Relaxed structures from a DFT study of the intrinsic stacking fault on (111) in a random diamond-cubic Ge0.75Sn0.25 alloy

They can include metastable forms and reference structures, such as a clean host or a free molecule. Learned potentials proposed many of the starting structures, and made any amorphous part.

The alloy (108 Ge and 36 Sn atoms), relaxed in r2SCAN:
144
Lattice="12.5253 -7.2315 0 0 14.463 0 0 -2.4105 20.4889" pbc="T T T"
Ge 8.35 -2.41 0.237
Sn 12.518 -2.43 0.321
Ge 10.404 1.241 0.336
Ge 8.339 4.895 0.278
Ge 4.201 4.773 0.378
Ge 6.358 8.559 0.426
Ge 10.258 -5.973 0.521
Sn 2.148 1.21 0.454
Sn 6.348 1.224 0.45
Ge 12.335 4.729 0.522
Ge 4.325 -2.455 0.552
Ge 2.018 8.365 0.568
Ge 10.449 1.263 2.802
Sn 8.206 -2.474 2.882
Ge 4.167 4.788 2.893
Sn 8.365 4.949 2.908
Ge 6.244 8.498 2.918
Ge 10.423 -6.014 3.038
Ge 4.158 -2.453 3.037
Ge 12.504 4.911 2.971
Ge 2.197 8.362 3.033
Ge 2.09 1.183 3.058
Ge 6.119 1.154 3.078
Sn 0.157 4.727 3.098
Ge 6.134 6.129 3.577
Ge 2.088 -1.224 3.66
Ge 8.32 -4.944 3.835
Ge 4.107 2.43 3.758
Ge 4.182 9.633 3.842
Ge 6.117 -1.192 3.881
Sn 10.42 -1.12 3.852
Ge 0.024 2.247 3.937
Sn 8.331 2.333 3.893
Ge 2.263 6.041 3.934
Ge 10.534 6.108 3.874
Sn 0.04 9.66 3.891
Sn 6.234 6.174 6.183
Ge 8.357 -4.885 6.286
Sn 2.061 -1.297 6.295
Ge 6.34 -1.148 6.355
Ge 0.041 2.344 6.43
Sn 4.086 2.382 6.364
Ge 2.056 6.041 6.447
Ge 10.485 6.025 6.375
Ge 4.039 9.566 6.376
Ge 10.432 -1.07 6.457
Ge 8.583 2.327 6.508
Ge 0.001 9.613 6.551
Ge 4.252 -0.113 7.133
Sn 6.415 3.603 7.148
Ge 8.443 7.267 7.07
Sn 6.228 -3.66 7.247
Sn 10.426 -3.58 7.22
Ge 12.482 -7.232 7.264
Ge 8.391 -0.006 7.309
Ge 12.49 0.008 7.27
Ge 10.528 3.643 7.298
Ge 1.983 3.678 7.291
Ge 4.091 7.248 7.269
Ge 2.057 10.747 7.301
Sn 4.132 -0.081 9.739
Ge 0.035 -0.047 9.734
Ge 12.416 -0.049 9.747
Sn 8.304 7.246 9.696
Ge 8.452 -0.083 9.792
Ge 10.509 3.605 9.792
Ge 1.999 3.683 9.794
Ge 4.212 7.241 9.75
Ge 2.087 10.906 9.803
Ge 6.275 -3.634 9.907
Ge 10.405 -3.512 9.856
Sn 6.277 3.723 9.878
Ge 1.992 1.25 10.474
Sn 2.037 8.41 10.548
Ge 12.446 -2.369 10.592
Ge 10.43 1.194 10.603
Ge 8.511 4.819 10.63
Ge 0.014 12.074 10.644
Sn 10.522 -5.965 10.731
Ge 4.186 -2.528 10.689
Ge 8.351 -2.406 10.714
Ge 4.078 4.922 10.666
Ge 6.189 8.458 10.699
Sn 6.376 1.135 10.783
Ge 12.356 -2.469 13.067
Sn 2.072 1.071 13.113
Ge 10.291 1.242 13.143
Ge 4.361 -2.391 13.181
Ge 8.358 -2.386 13.245
Ge 4.279 4.885 13.178
Ge 12.394 4.872 13.196
Ge 6.333 8.479 13.227
Sn 8.357 4.867 13.256
Sn 2.205 8.337 13.305
Ge 10.401 -5.997 13.362
Ge 6.309 1.19 13.396
Ge 10.401 -3.616 14.012
Ge 4.3 -0.069 13.981
Sn 2.055 3.725 13.976
Ge 12.392 -7.254 14.124
Ge 6.344 -3.624 14.063
Sn 12.344 -0.078 14.108
Ge 8.346 -0.002 14.145
Ge 10.451 3.537 14.074
Ge 6.21 3.573 14.119
Ge 4.422 7.179 14.111
Ge 8.349 7.354 14.148
Sn 2.127 11.01 14.058
Ge 12.472 -7.167 16.628
Ge 6.386 -3.712 16.595
Sn 4.201 0.061 16.615
Ge 10.302 3.515 16.578
Ge 6.319 3.657 16.642
Ge 4.37 7.184 16.597
Sn 10.437 -3.598 16.685
Ge 8.34 0.022 16.686
Ge 12.355 -0.021 16.742
Ge 8.36 7.205 16.654
Ge 2.076 10.825 16.657
Sn 2.089 3.737 16.755
Sn 12.426 4.793 17.419
Sn 2.11 8.338 17.432
Ge 10.393 -6.13 17.514
Ge 8.273 -2.349 17.502
Ge 2.001 1.209 17.489
Ge 10.366 1.204 17.536
Ge 6.351 1.323 17.506
Ge 8.35 4.839 17.461
Ge 4.349 4.878 17.468
Ge 6.344 8.412 17.488
Sn 4.242 -2.555 17.576
Ge 12.488 -2.269 17.673
Ge 2.193 1.226 19.937
Ge 10.334 -6.114 20
Ge 8.444 -2.454 19.98
Ge 10.34 1.2 20.025
Ge 6.293 1.307 20.003
Ge 8.321 4.869 20.013
Ge 6.304 8.463 19.993
Ge 12.487 -2.288 20.121
Sn 4.214 4.873 20.089
Ge 4.26 -2.566 20.186
Sn 12.339 4.778 20.164
Sn 2.082 8.438 20.235

The alloy (108 Ge and 36 Sn atoms), relaxed in r2SCAN:
144
Lattice="12.5253 -7.2315 0 0 14.463 0 2.0876 1.2053 20.485" pbc="T T T"
Ge 8.335 -2.418 0.235
Sn 12.509 -2.418 0.317
Ge 10.408 1.237 0.333
Ge 8.332 4.893 0.283
Sn 6.329 1.223 0.447
Ge 4.203 4.778 0.374
Sn 2.146 1.195 0.459
Ge 12.331 4.741 0.51
Ge 10.266 8.478 0.528
Ge 6.356 8.561 0.451
Ge 2.007 8.351 0.567
Ge 4.335 12.017 0.556
Ge 10.452 1.259 2.797
Sn 8.191 -2.475 2.883
Ge 4.172 4.789 2.894
Sn 8.365 4.949 2.916
Ge 6.248 8.5 2.937
Ge 12.503 4.916 2.962
Ge 2.194 8.355 3.031
Ge 10.427 8.444 3.038
Ge 4.166 12.017 3.044
Sn 12.683 -2.501 3.093
Ge 2.091 1.179 3.06
Ge 6.111 1.156 3.076
Ge 6.135 6.131 3.59
Ge 2.09 13.241 3.659
Sn 10.416 -1.125 3.837
Ge 4.106 2.434 3.767
Ge 8.33 9.524 3.844
Ge 4.181 9.633 3.841
Ge 12.549 -4.983 3.924
Ge 6.116 -1.18 3.902
Sn 8.33 2.332 3.886
Sn 12.566 2.429 3.882
Ge 2.266 6.04 3.933
Ge 10.539 6.108 3.88
Sn 6.235 6.177 6.196
Ge 8.374 9.587 6.297
Sn 2.063 13.176 6.292
Ge 12.563 -4.889 6.412
Ge 6.337 -1.13 6.379
Ge 10.429 -1.074 6.437
Sn 4.089 2.387 6.379
Ge 2.059 6.04 6.444
Ge 10.498 6.024 6.378
Ge 4.043 9.563 6.376
Ge 8.583 2.328 6.503
Ge 12.528 2.373 6.541
Ge 8.456 7.267 7.059
Sn 10.445 -3.571 7.236
Ge 4.239 -0.104 7.174
Sn 6.42 3.606 7.167
Sn 6.233 10.81 7.238
Ge 8.406 -0.003 7.315
Ge 12.485 -0.009 7.254
Ge 10.532 3.634 7.29
Ge 1.966 3.675 7.272
Ge 4.089 7.245 7.29
Ge 12.488 7.239 7.272
Ge 2.056 10.751 7.267
Ge 12.419 -0.075 9.731
Sn 8.327 7.238 9.678
Sn 4.109 -0.083 9.794
Ge 8.488 -0.088 9.797
Ge 10.522 3.592 9.782
Ge 1.972 3.672 9.764
Ge 4.204 7.228 9.78
Ge 12.56 7.197 9.75
Ge 2.083 10.915 9.752
Ge 10.441 -3.502 9.878
Sn 6.282 3.718 9.901
Ge 6.286 10.831 9.892
Ge 1.97 1.28 10.531
Sn 2.01 8.432 10.492
Ge 10.472 1.188 10.629
Ge 8.535 4.815 10.624
Ge 12.545 4.842 10.617
Ge 4.027 4.87 10.634
Ge 8.377 -2.413 10.709
Ge 12.476 -2.368 10.673
Ge 6.217 8.456 10.663
Sn 10.52 8.511 10.745
Ge 4.173 11.9 10.674
Sn 6.4 1.111 10.764
Ge 4.123 4.692 13.13
Ge 8.41 -2.383 13.236
Ge 12.457 -2.406 13.205
Ge 10.438 1.186 13.193
Sn 1.922 1.257 13.196
Ge 12.393 4.888 13.157
Sn 1.956 8.352 13.235
Ge 6.413 8.502 13.169
Ge 4.31 11.932 13.162
Sn 8.399 4.864 13.251
Ge 6.458 1.197 13.368
Ge 10.4 8.504 13.375
Sn 4.272 -0.054 14.024
Ge 6.198 3.57 13.957
Sn 4.321 7.158 14.02
Ge 6.38 10.839 14.018
Ge 10.446 -3.593 14.111
Ge 12.351 -0.105 14.055
Ge 8.466 -0.021 14.116
Ge 10.514 3.529 14.128
Ge 2.013 3.766 14.087
Ge 12.319 7.179 14.119
Sn 2.043 10.969 14.122
Ge 8.382 7.362 14.151
Ge 6.427 10.821 16.537
Ge 10.461 -3.649 16.637
Ge 4.157 -0.071 16.63
Ge 8.496 -0.097 16.626
Ge 2.036 3.733 16.607
Sn 6.264 3.714 16.597
Ge 12.346 7.141 16.612
Sn 12.478 -0.012 16.708
Ge 10.438 3.626 16.675
Ge 8.417 7.304 16.665
Sn 4.212 7.33 16.784
Ge 1.948 10.883 16.752
Sn 1.992 1.195 17.346
Ge 12.474 -2.526 17.541
Ge 8.427 -2.449 17.46
Sn 6.316 1.07 17.524
Ge 10.355 1.278 17.54
Ge 4.082 4.824 17.541
Ge 12.451 4.825 17.542
Ge 8.442 4.946 17.478
Ge 6.443 8.528 17.466
Ge 10.431 8.474 17.506
Sn 4.218 11.951 17.502
Ge 2.045 8.586 17.593
Ge 12.416 -2.508 20.021
Ge 8.383 -2.399 19.977
Ge 10.526 1.166 20.005
Ge 4.274 4.835 19.974
Ge 12.422 4.813 20.027
Ge 8.379 4.921 19.986
Ge 10.403 8.491 20.038
Ge 6.339 1.05 20.146
Sn 14.431 8.401 20.11
Sn 6.305 8.504 20.088
Ge 2.045 8.564 20.062
Sn 4.178 12.051 20.283

The alloy (108 Ge and 36 Sn atoms), relaxed in r2SCAN:
144
Lattice="12.5253 -7.2315 0 0 14.463 0 -2.0876 1.2053 20.4858" pbc="T T T"
Ge 8.356 -2.415 0.232
Ge 10.405 1.243 0.331
Sn -0.014 4.799 0.326
Ge 8.354 4.888 0.278
Sn 6.349 1.21 0.443
Ge 4.203 4.786 0.383
Ge 6.351 8.552 0.436
Ge 4.337 -2.447 0.542
Sn 2.15 1.197 0.462
Ge 12.323 4.738 0.515
Ge 10.273 8.485 0.538
Ge 2.03 8.349 0.572
Ge 10.446 1.266 2.798
Sn 8.209 -2.474 2.879
Ge 4.171 4.793 2.894
Sn 8.379 4.945 2.915
Ge 6.243 8.492 2.922
Ge 2.203 8.353 3.033
Ge 4.163 12.013 3.03
Ge -0.031 12.148 2.969
Ge 10.43 -6.013 3.052
Ge 6.121 1.147 3.071
Ge 2.09 1.178 3.061
Sn 0.154 4.725 3.104
Ge 6.141 6.125 3.582
Ge 4.109 2.43 3.746
Ge 2.084 13.238 3.656
Ge 8.319 9.522 3.838
Ge 4.186 9.632 3.829
Ge 6.118 -1.194 3.878
Sn 10.419 -1.114 3.856
Ge 0.027 2.247 3.949
Sn 8.327 2.333 3.899
Ge 2.263 6.038 3.931
Ge 10.536 6.116 3.899
Sn 0.04 9.659 3.883
Sn 6.236 6.173 6.189
Ge 6.335 -1.15 6.346
Ge 8.353 9.587 6.295
Sn 2.047 13.174 6.292
Ge 0.043 2.344 6.44
Sn 4.083 2.381 6.353
Ge 2.057 6.038 6.437
Ge 10.489 6.037 6.401
Ge 4.046 9.56 6.354
Ge 10.429 -1.061 6.463
Ge 8.574 2.331 6.517
Ge -0.002 9.609 6.546
Ge 4.247 -0.116 7.12
Ge 8.439 7.275 7.08
Sn 10.431 -3.572 7.219
Sn 6.402 3.601 7.16
Ge 8.375 -0.008 7.307
Ge 10.527 3.647 7.3
Ge 1.987 3.68 7.284
Ge -0.023 7.23 7.274
Ge 4.085 7.244 7.263
Ge 2.069 10.742 7.25
Sn 6.216 10.806 7.253
Ge -0.039 14.473 7.313
Sn 4.132 -0.092 9.726
Ge 4.199 7.235 9.747
Sn 8.288 7.247 9.706
Ge 2.119 10.9 9.73
Ge 8.425 -0.096 9.785
Ge 10.517 3.601 9.792
Ge 2.011 3.684 9.779
Ge -0.085 7.159 9.755
Ge 0.052 14.427 9.803
Ge 10.415 -3.51 9.855
Sn 6.255 3.716 9.892
Ge 6.254 10.828 9.917
Ge 10.431 1.166 10.529
Ge 2.037 1.276 10.499
Sn 2.046 8.438 10.548
Ge -0.056 4.832 10.624
Ge 8.496 4.811 10.616
Ge 0.079 12.032 10.6
Ge 8.345 -2.429 10.701
Ge 4.056 4.928 10.688
Ge 6.158 8.456 10.703
Ge 4.163 11.939 10.711
Sn 10.495 -5.951 10.754
Sn 6.352 1.128 10.802
Ge 10.284 1.1 13.021
Sn 2.232 1.265 13.145
Ge -0.045 4.693 13.121
Ge 0.135 11.968 13.122
Ge 4.257 -2.403 13.23
Ge 8.32 -2.414 13.225
Ge 4.154 4.886 13.219
Sn 8.261 4.9 13.232
Ge 6.228 8.487 13.229
Sn 2.215 8.48 13.312
Ge 10.277 -5.933 13.385
Ge 6.296 1.173 13.421
Ge 8.35 -0.045 14.029
Ge 2.091 3.759 13.964
Sn -0.133 7.153 13.992
Sn -0.071 14.434 14.049
Ge 6.27 -3.621 14.073
Ge 10.399 -3.556 14.08
Ge 4.317 -0.08 14.123
Sn 10.511 3.498 14.076
Ge 6.12 3.576 14.139
Ge 8.225 7.375 14.116
Ge 2.211 10.987 14.098
Ge 4.341 7.192 14.173
Ge 10.404 -3.508 16.602
Ge 4.303 -0.117 16.627
Sn 2.106 3.728 16.606
Ge 8.176 7.186 16.602
Ge 6.283 10.797 16.616
Ge 2.247 10.858 16.587
Sn 8.377 -0.005 16.697
Ge 6.2 3.646 16.676
Ge 10.32 3.585 16.716
Ge 4.289 7.266 16.682
Ge -0.013 14.387 16.652
Sn -0.012 7.326 16.764
Sn 10.354 8.429 17.37
Ge 2.266 8.508 17.39
Ge 4.265 -2.453 17.482
Ge 8.305 -2.53 17.51
Sn 2.145 1.077 17.524
Ge 6.198 1.264 17.485
Ge -0.087 4.824 17.539
Ge 8.278 4.819 17.46
Ge 6.267 8.479 17.534
Sn 0.018 11.947 17.523
Ge 4.254 4.945 17.552
Ge 10.409 1.35 17.681
Ge 8.245 -2.511 20
Ge 4.227 -2.4 19.989
Ge 6.365 1.16 19.964
Ge 0.107 4.836 19.974
Ge 8.261 4.809 19.975
Ge 4.204 4.92 20.035
Sn 2.13 8.493 20.034
Ge 2.167 1.056 20.147
Ge 10.402 1.331 20.127
Sn 10.259 8.4 20.128
Ge 6.236 8.493 20.056
Sn -0.009 12.053 20.298

The alloy (108 Ge and 36 Sn atoms), relaxed in r2SCAN:
144
Lattice="12.5253 -7.2315 0 0 14.463 0 2.0876 1.2053 20.4885" pbc="T T T"
Ge 8.316 -2.418 0.278
Sn 12.54 -2.415 0.29
Ge 10.445 1.233 0.346
Ge 8.331 4.888 0.27
Sn 2.166 1.209 0.425
Sn 6.345 1.214 0.439
Ge 4.241 4.781 0.446
Ge 6.321 8.539 0.432
Ge 12.335 4.756 0.546
Ge 2.023 8.358 0.552
Ge 10.255 8.472 0.55
Ge 4.318 12.021 0.554
Ge 10.477 1.251 2.806
Sn 8.181 -2.476 2.918
Ge 4.192 4.793 2.944
Sn 8.362 4.943 2.908
Ge 6.226 8.484 2.925
Ge 2.097 1.186 3.037
Ge 12.504 4.923 2.993
Ge 2.196 8.359 3.02
Ge 4.152 12.022 3.04
Sn 12.696 -2.498 3.073
Ge 6.117 1.15 3.072
Ge 10.42 8.438 3.054
Ge 6.147 6.128 3.623
Ge 2.088 13.253 3.667
Sn 10.425 -1.134 3.848
Ge 4.11 2.425 3.773
Ge 8.309 9.507 3.841
Ge 4.173 9.636 3.831
Ge 12.553 -4.98 3.914
Ge 6.099 -1.183 3.909
Sn 8.339 2.321 3.873
Sn 12.575 2.43 3.897
Ge 2.265 6.047 3.935
Ge 10.526 6.104 3.896
Sn 6.243 6.171 6.223
Ge 8.353 9.569 6.296
Sn 2.062 13.185 6.3
Ge 12.569 -4.88 6.405
Ge 6.322 -1.141 6.382
Sn 4.088 2.376 6.386
Ge 2.055 6.05 6.443
Ge 10.484 6.025 6.395
Ge 4.033 9.569 6.362
Ge 10.436 -1.077 6.453
Ge 8.581 2.316 6.49
Ge 12.528 2.378 6.555
Ge 8.448 7.265 7.107
Sn 10.431 -3.586 7.215
Ge 4.239 -0.109 7.196
Sn 6.425 3.592 7.17
Sn 6.218 10.799 7.243
Ge 8.394 -0.014 7.305
Ge 12.493 0 7.282
Ge 10.521 3.632 7.288
Ge 1.979 3.688 7.274
Ge 12.487 7.249 7.267
Ge 4.087 7.256 7.272
Ge 2.057 10.76 7.276
Sn 8.301 7.234 9.734
Ge 12.566 7.208 9.741
Sn 4.116 -0.081 9.814
Ge 8.463 -0.109 9.785
Ge 12.421 -0.067 9.765
Ge 10.505 3.587 9.774
Ge 1.998 3.691 9.769
Ge 4.201 7.245 9.753
Ge 2.085 10.923 9.765
Ge 10.42 -3.526 9.854
Sn 6.291 3.703 9.905
Ge 6.26 10.812 9.898
Ge 1.983 1.297 10.518
Sn 2.027 8.444 10.522
Ge 12.457 -2.389 10.626
Ge 10.436 1.176 10.603
Ge 12.529 4.848 10.586
Ge 4.073 4.913 10.629
Ge 8.347 -2.446 10.681
Ge 8.529 4.798 10.656
Ge 6.173 8.45 10.709
Sn 10.52 8.495 10.746
Ge 4.174 11.908 10.71
Sn 6.401 1.106 10.795
Ge 12.352 -2.431 13.107
Ge 10.316 1.115 13.12
Ge 4.276 4.825 13.107
Ge 12.398 4.915 13.086
Ge 8.339 -2.447 13.176
Sn 2.045 1.373 13.155
Ge 6.303 8.438 13.217
Ge 4.312 11.962 13.195
Sn 8.415 4.818 13.274
Sn 2.179 8.498 13.259
Ge 6.336 1.126 13.394
Ge 10.402 8.472 13.365
Ge 10.362 -1.225 13.927
Ge 4.33 2.49 13.903
Ge 6.315 -1.277 14.04
Ge 6.221 6.088 14.038
Sn 2.101 13.162 14.005
Ge 12.351 -4.697 14.091
Ge 8.388 2.299 14.149
Sn 12.359 2.483 14.106
Sn 2.048 5.848 14.054
Ge 4.353 9.664 14.108
Ge 8.333 9.652 14.065
Ge 10.519 6.14 14.176
Ge 6.351 -1.338 16.524
Sn 4.225 2.524 16.537
Ge 12.3 -4.753 16.578
Sn 10.404 -1.186 16.611
Ge 6.342 6.065 16.556
Ge 4.215 9.535 16.588
Ge 8.295 9.61 16.598
Ge 1.949 13.132 16.628
Ge 8.552 2.501 16.655
Ge 10.472 6.088 16.698
Ge 12.526 2.503 16.761
Sn 2.072 6.028 16.833
Sn 1.908 1.179 17.352
Ge 8.397 4.893 17.431
Ge 6.275 8.404 17.375
Ge 8.274 -2.525 17.484
Sn 6.453 1.112 17.484
Ge 4.373 4.949 17.523
Ge 10.348 8.478 17.49
Ge 2.095 8.591 17.514
Sn 4.172 12.009 17.47
Ge 12.453 -2.531 17.611
Ge 10.528 1.311 17.551
Ge 12.466 4.842 17.557
Ge 8.357 -2.408 20.006
Ge 10.566 1.16 20.031
Ge 4.36 4.872 19.979
Ge 8.37 4.912 19.979
Sn 6.276 8.456 20.038
Ge 10.386 8.496 20.044
Ge 2.083 8.577 20.026
Ge 12.396 -2.503 20.09
Ge 6.355 1.045 20.127
Ge 12.447 4.817 20.055
Sn 14.428 8.411 20.127
Sn 4.16 12.064 20.272

The alloy (108 Ge and 36 Sn atoms), relaxed in r2SCAN:
144
Lattice="12.5253 -7.2315 0 0 14.463 0 -2.0876 1.2053 20.4901" pbc="T T T"
Ge 8.353 -2.423 0.285
Ge 10.442 1.23 0.314
Sn -0.017 4.798 0.314
Ge 8.386 4.89 0.297
Sn 6.367 1.179 0.42
Ge 4.215 4.783 0.409
Ge 6.342 8.551 0.437
Ge 4.32 -2.43 0.545
Sn 2.135 1.203 0.479
Ge 12.316 4.749 0.532
Ge 10.273 8.481 0.524
Ge 2.009 8.356 0.565
Ge 10.474 1.258 2.783
Sn 8.206 -2.477 2.924
Ge 4.179 4.793 2.916
Sn 8.395 4.947 2.927
Ge 6.239 8.487 2.926
Ge 10.431 -6.015 3.043
Ge 2.19 8.359 3.028
Ge 4.158 12.022 3.032
Ge -0.032 12.155 2.986
Ge 6.128 1.128 3.056
Ge 2.087 1.18 3.074
Sn 0.16 4.728 3.091
Ge 6.154 6.121 3.595
Ge 4.12 2.42 3.749
Ge 2.087 13.242 3.666
Ge 8.321 9.507 3.843
Ge 4.178 9.635 3.825
Ge 6.111 -1.196 3.905
Sn 10.433 -1.115 3.859
Ge 0.025 2.254 3.943
Sn 8.342 2.318 3.866
Ge 2.264 6.044 3.932
Ge 10.54 6.121 3.915
Sn 0.043 9.664 3.896
Sn 6.246 6.17 6.202
Ge 8.358 9.569 6.298
Sn 2.055 13.18 6.298
Ge 6.325 -1.148 6.376
Ge 0.038 2.354 6.431
Sn 4.087 2.375 6.362
Ge 2.053 6.047 6.44
Ge 10.488 6.035 6.414
Ge 4.036 9.566 6.356
Ge 10.437 -1.067 6.464
Ge 8.588 2.315 6.483
Ge 0.001 9.611 6.557
Sn 6.422 3.586 7.138
Ge 8.442 7.267 7.117
Sn 10.423 -3.576 7.227
Ge 4.238 -0.111 7.172
Sn 6.22 10.794 7.242
Ge -0.037 0.021 7.291
Ge 8.385 -0.011 7.302
Ge 10.521 3.637 7.298
Ge 1.981 3.687 7.276
Ge -0.031 7.236 7.292
Ge 4.086 7.249 7.258
Ge 2.059 10.758 7.271
Ge 4.196 7.233 9.739
Sn 8.295 7.235 9.75
Sn 4.114 -0.087 9.789
Ge 8.445 -0.105 9.777
Ge 0.04 -0.017 9.765
Ge 10.499 3.592 9.789
Ge 1.998 3.692 9.774
Ge -0.105 7.17 9.778
Ge 2.087 10.923 9.757
Ge 10.4 -3.514 9.866
Sn 6.276 3.682 9.867
Ge 6.257 10.807 9.898
Ge 1.998 1.299 10.515
Sn 2.039 8.448 10.524
Ge 10.42 1.172 10.592
Ge -0.078 4.843 10.627
Ge 8.494 4.786 10.64
Ge 4.086 4.903 10.627
Ge 0.017 12.079 10.595
Ge 8.326 -2.429 10.694
Ge 6.153 8.442 10.708
Ge 4.18 11.909 10.699
Sn 10.515 -5.953 10.766
Sn 6.382 1.1 10.799
Ge 10.289 1.097 13.1
Sn 2.083 1.374 13.149
Ge -0.176 4.796 13.107
Ge 4.299 4.821 13.111
Ge -0.103 12.14 13.093
Ge 4.326 -2.483 13.185
Ge 8.307 -2.418 13.196
Ge 6.274 8.439 13.216
Sn 8.361 4.806 13.254
Sn 2.214 8.523 13.261
Ge 10.402 -5.967 13.391
Ge 6.316 1.125 13.4
Ge 10.354 -1.233 13.943
Ge 4.342 2.502 13.966
Sn 2.065 5.856 13.984
Sn -0.182 9.678 14.047
Ge 8.284 9.673 14.023
Sn 2.138 13.174 14.017
Ge 6.284 -1.251 14.12
Ge 8.363 2.285 14.14
Ge -0.119 2.529 14.091
Ge 6.202 6.108 14.103
Ge 10.485 6.113 14.067
Ge 4.369 9.713 14.153
Ge 10.368 5.967 16.532
Ge 8.127 9.704 16.523
Sn 10.377 -1.213 16.638
Ge -0.032 2.5 16.578
Sn 4.363 2.499 16.625
Ge 2.184 13.141 16.644
Ge 6.25 -1.245 16.65
Ge 8.438 2.401 16.653
Sn 2.153 6.033 16.736
Ge 6.294 6.108 16.658
Ge -0.035 9.574 16.677
Ge 4.204 9.694 16.658
Sn 10.298 8.469 17.328
Ge 8.337 4.819 17.415
Ge 2.099 8.574 17.407
Ge 8.202 -2.496 17.491
Ge 4.212 -2.417 17.513
Ge 6.457 1.121 17.472
Sn 2.065 1.152 17.494
Ge 0.014 4.762 17.541
Ge 6.216 8.479 17.508
Sn -0.019 12.034 17.512
Ge 10.466 1.289 17.563
Ge 4.354 4.931 17.622
Ge 8.224 -2.508 20.006
Ge 4.215 -2.384 20.027
Ge 6.419 1.125 19.974
Ge 0.12 4.836 19.994
Ge 8.287 4.801 19.965
Ge 2.143 1.074 20.139
Ge 10.423 1.311 20.056
Ge 4.241 4.915 20.102
Sn 10.258 8.398 20.107
Sn 2.105 8.496 20.059
Ge 6.232 8.49 20.056
Sn -0.026 12.068 20.303

The alloy (108 Ge and 36 Sn atoms), relaxed in r2SCAN:
144
Lattice="12.5253 -7.2315 0 0 14.463 0 0 -2.4105 20.4872" pbc="T T T"
Sn 12.514 -2.461 0.339
Ge 8.339 -2.424 0.274
Ge 10.418 1.216 0.325
Ge 8.339 4.888 0.275
Ge 4.216 4.749 0.4
Ge 6.353 8.56 0.447
Ge 10.249 -5.965 0.515
Ge 4.32 -2.439 0.546
Sn 2.152 1.234 0.455
Sn 6.355 1.191 0.457
Ge 2.008 8.361 0.521
Ge 12.327 4.736 0.565
Ge 10.464 1.253 2.792
Sn 8.198 -2.479 2.917
Ge 4.177 4.778 2.914
Sn 8.366 4.95 2.91
Ge 6.242 8.498 2.933
Ge 10.416 -6.005 3.037
Ge 4.156 -2.441 3.033
Ge 12.501 4.92 3.006
Ge 2.19 8.367 2.997
Ge 6.125 1.141 3.085
Ge 2.095 1.196 3.058
Sn 0.162 4.716 3.109
Ge 6.138 6.13 3.595
Ge 2.09 -1.206 3.662
Ge 4.116 2.424 3.776
Ge 4.173 9.638 3.825
Ge 8.316 -4.948 3.858
Ge 6.107 -1.192 3.905
Sn 10.428 -1.122 3.855
Ge 0.022 2.244 3.941
Sn 8.342 2.328 3.878
Ge 2.264 6.053 3.917
Ge 10.527 6.121 3.889
Sn 0.044 9.657 3.899
Sn 6.241 6.175 6.202
Ge 8.355 -4.891 6.309
Sn 2.06 -1.277 6.296
Ge 6.323 -1.148 6.377
Ge 0.038 2.349 6.426
Sn 4.089 2.375 6.383
Ge 10.484 6.034 6.392
Ge 2.055 6.053 6.432
Ge 4.033 9.569 6.36
Ge 10.438 -1.069 6.458
Ge 8.59 2.317 6.493
Ge 0.005 9.607 6.563
Sn 6.427 3.591 7.142
Ge 8.446 7.263 7.11
Sn 6.216 -3.666 7.25
Sn 10.426 -3.578 7.221
Ge 4.24 -0.114 7.188
Ge 12.485 -7.218 7.277
Ge 8.387 -0.018 7.299
Ge 12.496 -0.002 7.296
Ge 10.528 3.638 7.294
Ge 1.979 3.69 7.267
Ge 4.087 7.251 7.266
Ge 2.06 10.762 7.281
Ge 0.038 -0.023 9.749
Ge 4.206 7.234 9.748
Sn 8.311 7.229 9.741
Sn 4.113 -0.084 9.806
Ge 8.449 -0.119 9.774
Ge 12.422 -0.074 9.786
Ge 10.511 3.591 9.784
Ge 1.998 3.694 9.761
Ge 2.089 10.925 9.776
Ge 6.256 -3.652 9.907
Ge 10.403 -3.519 9.854
Sn 6.287 3.689 9.87
Ge 1.984 1.304 10.502
Sn 2.039 8.442 10.526
Ge 12.448 -2.408 10.63
Ge 10.416 1.169 10.583
Ge 8.512 4.784 10.639
Ge 4.086 4.9 10.622
Ge 0.015 12.089 10.612
Ge 4.18 -2.545 10.727
Ge 8.333 -2.443 10.704
Ge 6.179 8.444 10.701
Sn 10.526 -5.95 10.757
Sn 6.395 1.103 10.785
Ge 12.351 -2.468 13.112
Ge 10.276 1.101 13.089
Sn 2.054 1.381 13.134
Ge 4.292 4.814 13.101
Ge 12.412 4.936 13.118
Ge 4.336 -2.469 13.22
Ge 8.327 -2.435 13.211
Ge 6.32 8.436 13.205
Sn 8.38 4.806 13.251
Sn 2.207 8.517 13.264
Ge 10.417 -5.954 13.379
Ge 6.328 1.133 13.383
Ge 10.375 -1.231 13.917
Ge 4.328 2.479 13.918
Sn 2.134 -1.261 14.039
Sn 12.328 2.456 14.013
Sn 2.052 5.842 13.972
Ge 8.329 -4.805 14.085
Ge 6.326 -1.235 14.12
Ge 6.212 6.099 14.06
Ge 10.466 6.158 14.097
Ge 4.396 9.689 14.091
Ge 12.397 -4.72 14.175
Ge 8.36 2.297 14.161
Ge 8.307 -4.826 16.626
Ge 6.403 -1.18 16.641
Sn 10.447 -1.208 16.594
Sn 4.256 2.405 16.563
Ge 12.374 2.428 16.635
Ge 6.296 6.073 16.593
Ge 10.3 6.132 16.572
Ge 4.325 9.623 16.562
Ge 12.446 -4.851 16.708
Ge 2.084 -1.118 16.67
Ge 8.399 2.451 16.689
Sn 2.109 5.857 16.723
Ge 2.036 1.223 17.433
Ge 8.327 4.882 17.447
Sn 12.422 4.9 17.436
Sn 2.081 8.532 17.445
Ge 10.346 -6.025 17.46
Ge 8.32 -2.489 17.482
Sn 4.238 -2.389 17.524
Ge 6.413 1.167 17.495
Ge 4.372 4.848 17.495
Ge 6.292 8.418 17.471
Ge 12.495 -2.545 17.622
Ge 10.416 1.283 17.553
Ge 2.206 1.249 19.913
Ge 10.312 -6.101 19.984
Ge 8.458 -2.487 19.982
Ge 10.358 1.191 20.048
Ge 6.303 1.265 20.012
Ge 8.31 4.878 20.017
Ge 6.293 8.457 19.999
Ge 12.482 -2.343 20.093
Sn 4.227 4.847 20.116
Ge 4.246 -2.547 20.158
Sn 12.343 4.785 20.189
Sn 2.068 8.469 20.251
